Relaxed surfaces of CDy2F2 (R-3m)

Miller indices refer to the conventional cell with roughly a = 3.6 Å, c = 20.2 Å. A slab's termination, or an adsorbate's site, needn't be the most stable one. Unless it was free, the lattice is the bulk crystal's, which may come from another functional.

A (0001) slab (2 C, 4 Dy and 4 F atoms), relaxed in r2SCAN+rVV10:
10
Lattice="3.5492 0 0 -1.7746 3.0737 0 0 0 27.4519" pbc="T T F"
F 0 0 7.652
Dy 1.775 1.025 8.799
C 0 2.049 10.167
Dy 0 0 11.535
F 1.775 1.025 12.679
F 0 2.049 14.773
Dy 0 0 15.917
C 1.775 1.025 17.285
Dy 0 2.049 18.653
F 0 0 19.8
